Relaxed crystal structures

Cu3IrO5 (P63/mmc), relaxed in r2SCAN:
{"group": "P6_3/mmc", "cell": {"a": 3.15, "c": 26.257}, "sites": [["Cu", "2c", "1/3", "2/3", 0.25], ["Cu", "4f", "1/3", "2/3", 0.1235], ["Ir", "2a", 0, 0, 0], ["O", "2b", 0, 0, 0.25], ["O", "4e", 0, 0, 0.1306], ["O", "4f", "1/3", "2/3", 0.0346]]}

Cu3IrO5 (P21/c), relaxed in r2SCAN:
{"group": "P2_1/c", "cell": {"a": 3.213, "b": 4.74, "c": 24.481, "beta": 91.67}, "sites": [["Cu", "2a", 0, 0, 0], ["Cu", "2d", 0.5, 0.5, 0], ["Cu", "4e", -0.0206, 0.4378, 0.1012], ["Cu", "4e", 0.5432, 0.9594, 0.1115], ["Ir", "4e", 0.241, 0.4837, 0.2076], ["O", "4e", 0.3167, 0.2238, 0.052], ["O", "4e", 0.7913, 0.7328, 0.0545], ["O", "4e", 0.1774, 0.1777, 0.1544], ["O", "4e", 0.7149, 0.643, 0.164], ["O", "4e", 0.7454, 1.3158, 0.2449]]}

Cu3IrO5 (P2/m), relaxed in r2SCAN:
{"group": "P2/m", "cell": {"a": 6.124, "b": 3.051, "c": 10.675, "beta": 96.91}, "sites": [["Cu", "1a", 0, 0, 0], ["Cu", "1e", 0.5, 0.5, 0], ["Cu", "2m", 0.2089, 0, 0.772], ["Cu", "2n", 0.2966, 0.5, 0.2337], ["Ir", "1f", 0, 0.5, 0.5], ["Ir", "1g", 0.5, 0, 0.5], ["O", "2m", 0.053, 0, 0.6141], ["O", "2m", 0.1017, 0, 0.1731], ["O", "2m", 0.302, 0, 0.947], ["O", "2m", 0.4964, 0, 0.3036], ["O", "2n", 0.3025, 0.5, 0.4785]]}

Cu3IrO5 (P2/m), relaxed in r2SCAN:
{"group": "P2/m", "cell": {"a": 6.245, "b": 3.038, "c": 41.201, "beta": 91.88}, "sites": [["Ir", "2n", 0.7537, 0.5, 0.0403], ["Ir", "2m", 0.2525, 0, 0.0383], ["Ir", "2n", 0.2599, 0.5, 0.1159], ["Ir", "2m", 0.7567, 0, 0.1199], ["Cu", "2m", 0.4168, 0, 0.1869], ["Cu", "2n", 0.9204, 0.5, 0.1864], ["Cu", "2m", 0.1682, 0, 0.2454], ["Cu", "2n", 0.6707, 0.5, 0.2442], ["Cu", "2m", 0.911, 0, 0.302], ["Cu", "2n", 0.4119, 0.5, 0.3018], ["Cu", "2m", 0.6512, 0, 0.3585], ["Cu", "2n", 0.1513, 0.5, 0.3585], ["Cu", "2m", 0.3908, 0, 0.4151], ["Cu", "2n", 0.8908, 0.5, 0.4151], ["Cu", "2m", 0.1303, 0, 0.4717], ["Cu", "2n", 0.6303, 0.5, 0.4717], ["O", "2m", 0.7694, 0, 0.0712], ["O", "2m", 0.7412, 0, 0.0094], ["O", "2n", 0.058, 0.5, 0.0373], ["O", "2n", 0.4478, 0.5, 0.0404], ["O", "2m", 0.2811, 0, 0.1461], ["O", "2m", 0.2421, 0, 0.0855], ["O", "2n", 0.5637, 0.5, 0.1158], ["O", "2n", 0.9549, 0.5, 0.1217], ["O", "2m", 0.7308, 0, 0.1695], ["O", "2m", 0.1067, 0, 0.2007], ["O", "2m", 0.4776, 0, 0.2324], ["O", "2m", 0.8632, 0, 0.256], ["O", "2m", 0.217, 0, 0.2913], ["O", "2m", 0.6068, 0, 0.3123], ["O", "2m", 0.9559, 0, 0.3482], ["O", "2m", 0.3468, 0, 0.3689], ["O", "2m", 0.6953, 0, 0.4048], ["O", "2m", 0.0863, 0, 0.4255], ["O", "2m", 0.4347, 0, 0.4614], ["O", "2m", 0.8258, 0, 0.482]]}

Cu3IrO5 (P21), relaxed in r2SCAN:
{"group": "P2_1", "cell": {"a": 3.223, "b": 4.701, "c": 48.605, "beta": 90.61}, "sites": [["Cu", "2a", 0.0104, 0.338, 0.027], ["Cu", "2a", 0.5104, 0.838, 0.027], ["Cu", "2a", 0.0097, 0.8231, 0.081], ["Cu", "2a", 0.5097, 0.3231, 0.081], ["Cu", "2a", 0.0244, 0.2975, 0.135], ["Cu", "2a", 0.5243, 0.7976, 0.135], ["Cu", "2a", 0.029, 0.7651, 0.1888], ["Cu", "2a", 0.5301, 0.2658, 0.1889], ["Cu", "2a", 0.0486, 0.224, 0.2429], ["Cu", "2a", 0.5407, 0.7301, 0.2425], ["Cu", "2a", -0.0012, 0.6595, 0.2935], ["Cu", "2a", 0.5588, 1.1804, 0.2989], ["Ir", "2a", 0.2242, 0.6968, 0.3473], ["Ir", "2a", 0.7307, 1.2031, 0.3906], ["Ir", "2a", 0.2393, 0.7021, 0.4344], ["Ir", "2a", 0.7465, 1.2023, 0.4781], ["O", "2a", 0.25, 0.5915, 0], ["O", "2a", 0.2742, 0.5833, 0.0541], ["O", "2a", 0.7742, 0.0833, 0.054], ["O", "2a", 0.2428, 0.5621, 0.108], ["O", "2a", 0.7428, 1.0621, 0.108], ["O", "2a", 0.3075, 0.5325, 0.1619], ["O", "2a", 0.8071, 1.0326, 0.162], ["O", "2a", 0.2493, 0.4975, 0.2158], ["O", "2a", 0.7519, 0.9984, 0.2159], ["O", "2a", 0.3557, 0.4509, 0.2689], ["O", "2a", 0.8258, 0.9604, 0.2702], ["O", "2a", 0.1724, 0.3897, 0.3201], ["O", "2a", 0.7091, 0.8604, 0.3259], ["O", "2a", 0.7246, 0.5259, 0.3654], ["O", "2a", 0.2293, 1.0238, 0.3727], ["O", "2a", 0.2343, 0.382, 0.4083], ["O", "2a", 0.7368, 0.8837, 0.4168], ["O", "2a", 0.7421, 0.5205, 0.4518], ["O", "2a", 0.2438, 1.0205, 0.4607], ["O", "2a", 0.2492, 0.3845, 0.4955]]}

Cu3IrO5 (P-1), relaxed in r2SCAN:
{"group": "P-1", "cell": {"a": 2.996, "b": 5.335, "c": 13.702, "alpha": 70.43, "beta": 77.54, "gamma": 77.66}, "sites": [["Cu", "1a", 0, 0, 0], ["Cu", "1c", 1, 0.5, 0], ["Cu", "2i", 0.7354, -0.0149, 0.4131], ["Cu", "2i", 0.7767, 0.5105, 0.3894], ["Ir", "2i", 0.317, 0.0869, 0.2061], ["O", "2i", 0.5486, 0.0668, 0.9062], ["O", "2i", 0.7964, 0.3274, 0.1383], ["O", "2i", 0.1871, 0.2215, 0.3354], ["O", "2i", 0.7061, 0.2649, 0.5318], ["O", "2i", 0.1553, 0.1634, 0.7299]]}

Cu3IrO5 (P-1), relaxed in r2SCAN:
{"group": "P-1", "cell": {"a": 3.012, "b": 9.901, "c": 13.043, "alpha": 95, "beta": 90.84, "gamma": 96.85}, "sites": [["Cu", "2i", -0.0057, 0.2597, 0.0483], ["Cu", "2i", 0.107, 0.7847, 0.2505], ["Cu", "2i", 0.2424, 0.9913, 0.6207], ["Cu", "2i", 0.3366, 0.1648, 0.2302], ["Cu", "2i", 0.3888, 0.0532, 0.9024], ["Cu", "2i", 0.4822, 0.4289, 0.8975], ["Ir", "2i", 0.0297, 0.5509, 0.6807], ["Ir", "2i", 0.41, 0.2784, 0.5231], ["O", "2i", 0.0426, 0.61, 0.4202], ["O", "2i", 0.1065, 0.7121, 0.7743], ["O", "2i", 0.1407, 0.8388, 0.5303], ["O", "2i", 0.221, 0.9613, 0.7689], ["O", "2i", 0.3748, 0.1822, 0.6509], ["O", "2i", 0.406, 0.234, 0.8478], ["O", "2i", 0.4452, 0.3743, 0.3957], ["O", "2i", 0.4753, 0.6126, 0.9617], ["O", "2i", 0.4738, 0.1231, 0.0434], ["O", "2i", 0.5025, 0.4719, 0.7554]]}
